Relaxed structures: P-3m1 ZrTe2(0001) on P63mc GaN(10-10)

7 cells of ZrTe2(0001) on 6 of GaN(10-10), with [1-540] along [0001]; the film is strained by +4.5% and −1.8% in the plane and −1.5% along its normal. The learned potential PET-MAD placed the film on the substrate, for up to three pairs of terminations. DFT then relaxed up to 6 Å on each side of the interface, with the rest of the substrate held and the rest of the film rigid, and the same atoms of each slab alone.

The interface (84 Ga, 84 N, 28 Te and 14 Zr atoms), relaxed in r2SCAN+rVV10:
210
Lattice="0 10.3655 0 -9.5471 -5.1828 0 0 0 44.8" pbc="T T F"
N -6.364 -1.958 7.259
N -6.364 3.224 7.259
N -3.182 3.224 7.259
N 0.001 3.224 7.259
N -3.182 8.407 7.259
N 0.001 8.407 7.259
Ga -6.366 -0.168 7.523
Ga -3.183 -0.168 7.523
Ga -6.366 5.015 7.523
Ga -3.183 5.015 7.523
Ga -0.001 5.015 7.523
Ga -0.001 10.198 7.523
Ga -7.954 -2.578 8.063
Ga -4.772 -2.578 8.063
N -7.957 0.658 8.137
N -4.774 0.658 8.137
N -1.592 0.658 8.137
Ga -7.954 2.605 8.063
Ga -4.772 2.605 8.063
Ga -1.59 2.605 8.063
N -7.957 5.841 8.137
N -4.774 5.841 8.137
N -1.592 5.841 8.137
Ga -1.59 7.788 8.063
N -7.955 -1.96 9.984
N -4.773 -1.96 9.984
Ga -7.957 -0.02 10.038
Ga -4.774 -0.02 10.038
Ga -1.592 -0.02 10.038
N -7.955 3.223 9.984
N -4.773 3.223 9.984
N -1.59 3.223 9.984
Ga -7.957 5.163 10.038
Ga -4.774 5.163 10.038
Ga -1.592 5.163 10.038
N -1.59 8.406 9.984
Ga -9.546 -2.577 10.892
Ga -6.364 -2.577 10.892
N -6.367 0.646 10.901
N -3.184 0.646 10.901
N -0.002 0.646 10.901
Ga -9.546 2.605 10.892
Ga -6.364 2.606 10.892
Ga -3.181 2.606 10.892
N -6.367 5.829 10.901
N -3.184 5.829 10.901
N -0.002 5.829 10.901
Ga -3.181 7.788 10.892
N -6.365 -1.953 12.74
Ga -6.365 0 12.74
Ga -3.182 0 12.74
Ga 0 0 12.74
N -6.365 3.23 12.74
N -3.182 3.23 12.74
N 0 3.23 12.74
Ga -6.365 5.183 12.74
Ga -3.182 5.183 12.74
Ga 0 5.183 12.74
N -3.182 8.413 12.74
N 0 8.413 12.74
Ga -7.956 -2.592 13.659
Ga -4.774 -2.592 13.659
N -7.956 0.639 13.659
N -4.774 0.639 13.659
N -1.591 0.639 13.659
Ga -7.956 2.591 13.659
Ga -4.774 2.591 13.659
Ga -1.591 2.591 13.659
N -7.956 5.822 13.659
N -4.774 5.821 13.659
N -1.591 5.822 13.659
Ga -1.591 7.774 13.659
N -7.956 -1.953 15.496
N -4.774 -1.953 15.496
Ga -7.956 0 15.496
Ga -4.774 0 15.496
Ga -1.591 0 15.496
N -7.956 3.23 15.496
N -4.774 3.23 15.496
N -1.591 3.23 15.496
Ga -7.956 5.182 15.496
Ga -4.774 5.183 15.496
Ga -1.591 5.183 15.496
N -1.591 8.413 15.496
Ga -6.365 -2.592 16.415
N -6.365 0.639 16.415
N -3.182 0.639 16.415
N 0 0.639 16.415
Ga -6.365 2.591 16.415
Ga -3.182 2.591 16.415
Ga 0 2.591 16.415
N -6.365 5.822 16.415
N -3.182 5.822 16.415
N 0 5.822 16.415
Ga -3.182 7.774 16.415
Ga 0 7.774 16.415
N -6.365 -1.953 18.252
Ga -6.365 0 18.252
Ga -3.182 0 18.252
Ga 0 0 18.252
N -6.365 3.23 18.252
N -3.182 3.23 18.252
N 0 3.23 18.252
Ga -6.365 5.183 18.252
Ga -3.182 5.183 18.252
Ga 0 5.183 18.252
N -3.182 8.413 18.252
N 0 8.413 18.252
Ga -7.956 -2.592 19.171
Ga -4.774 -2.592 19.171
N -7.956 0.639 19.171
N -4.774 0.639 19.171
N -1.591 0.639 19.171
Ga -7.956 2.591 19.171
Ga -4.774 2.591 19.171
Ga -1.591 2.591 19.171
N -7.956 5.822 19.171
N -4.774 5.821 19.171
N -1.591 5.822 19.171
Ga -1.591 7.774 19.171
N -7.954 -1.949 21.023
N -4.787 -1.945 21.012
Ga -7.954 0.005 21.015
Ga -4.777 0.012 21.014
Ga -1.589 0.014 21.013
N -7.951 3.241 21.007
N -4.772 3.24 21.009
N -1.582 3.236 21.013
Ga -7.951 5.202 21.014
Ga -4.776 5.196 21.013
Ga -1.592 5.19 21.011
N -1.593 8.42 21.007
N -9.543 -4.542 21.904
Ga -9.542 -2.605 21.916
Ga -6.369 -2.601 21.926
N -6.368 0.637 21.916
N -3.183 0.642 21.902
Ga -9.543 2.573 21.865
Ga -6.362 2.576 21.88
Ga -3.174 2.579 21.88
N -6.359 5.824 21.918
N -3.183 5.821 21.913
N -0.003 5.816 21.91
Ga -3.196 7.761 21.873
N -9.533 3.265 23.746
N -3.184 8.447 23.74
Ga -9.53 -5.148 23.804
N -6.369 -1.929 23.815
Ga -9.545 0.005 23.812
Ga -6.369 0.017 23.83
Ga -3.18 0.027 23.805
N -0.012 3.245 23.809
N -6.359 3.275 23.774
N -3.181 3.266 23.766
Ga -6.369 5.231 23.82
Ga -3.193 5.21 23.813
Ga -7.95 2.463 24.411
Ga -4.771 2.454 24.404
Ga -1.586 7.675 24.371
Ga -1.609 2.445 24.488
Ga -4.757 7.707 24.534
Ga -7.963 -2.697 24.59
N -1.583 0.621 24.596
N -7.97 0.654 24.608
N -4.771 0.653 24.608
N -7.952 5.828 24.622
N -4.769 5.867 24.621
N -1.593 5.858 24.596
Te -4.019 -1.492 27.313
Te -8.064 -2.185 27.393
Te -6.713 1.488 27.44
Te -2.593 2.26 27.395
Te -9.407 4.467 27.367
Te -5.325 5.166 27.411
Te -1.234 5.894 27.441
Zr -5.777 -2.998 29.132
Zr -4.475 0.78 29.123
Zr -0.355 1.477 29.141
Zr -1.684 8.154 29.084
Zr -8.566 0.083 29.189
Zr -7.153 3.748 29.155
Zr -3.081 4.515 29.174
Te -2.216 0.047 30.83
Te -6.276 -0.694 30.851
Te -9.019 2.325 30.911
Te -4.898 3.003 30.899
Te -0.817 3.736 30.891
Te -7.659 6.01 30.885
Te -3.547 6.772 30.888
Te -8.123 -2.115 34.083
Te -4.031 -1.375 34.083
Te -6.759 1.587 34.083
Te -2.667 2.327 34.083
Te -9.487 4.548 34.083
Te -5.395 5.289 34.083
Te -1.303 6.029 34.083
Zr -5.873 -2.811 35.816
Zr -8.601 0.15 35.816
Zr -4.509 0.891 35.816
Zr -0.417 1.631 35.816
Zr -7.237 3.852 35.816
Zr -3.145 4.593 35.816
Zr -1.781 8.294 35.816
Te -6.343 -0.567 37.557
Te -2.251 0.174 37.557
Te -9.071 2.395 37.557
Te -4.979 3.136 37.557
Te -0.887 3.876 37.557
Te -7.707 6.097 37.557
Te -3.615 6.838 37.557

The strained slab of P-3m1 ZrTe2(0001) alone (28 Te and 14 Zr atoms), relaxed in r2SCAN+rVV10:
42
Lattice="0 10.3655 0 -9.5471 -5.1828 0 0 0 24" pbc="T T F"
Te -8.063 -2.2 6.911
Te -3.97 -1.46 6.913
Te -6.698 1.501 6.912
Te -2.606 2.241 6.912
Te -9.425 4.462 6.914
Te -5.334 5.202 6.913
Te -1.243 5.943 6.913
Zr -5.807 -2.921 8.653
Zr -8.534 0.041 8.657
Zr -4.443 0.782 8.657
Zr -0.352 1.524 8.656
Zr -7.172 3.744 8.656
Zr -3.08 4.484 8.656
Zr -1.713 8.184 8.656
Te -6.281 -0.657 10.392
Te -2.189 0.084 10.393
Te -9.009 2.304 10.393
Te -4.917 3.045 10.394
Te -0.826 3.784 10.394
Te -7.645 6.006 10.393
Te -3.555 6.746 10.392
Te -8.12 -2.067 13.614
Te -4.029 -1.327 13.614
Te -6.756 1.635 13.614
Te -2.665 2.375 13.614
Te -9.484 4.596 13.614
Te -5.393 5.337 13.614
Te -1.301 6.077 13.614
Zr -5.87 -2.763 15.347
Zr -8.598 0.198 15.347
Zr -4.506 0.939 15.347
Zr -0.415 1.679 15.347
Zr -7.234 3.9 15.347
Zr -3.143 4.641 15.347
Zr -1.779 8.343 15.347
Te -6.34 -0.518 17.089
Te -2.249 0.222 17.089
Te -9.068 2.443 17.089
Te -4.977 3.184 17.089
Te -0.885 3.924 17.089
Te -7.704 6.145 17.089
Te -3.613 6.886 17.089
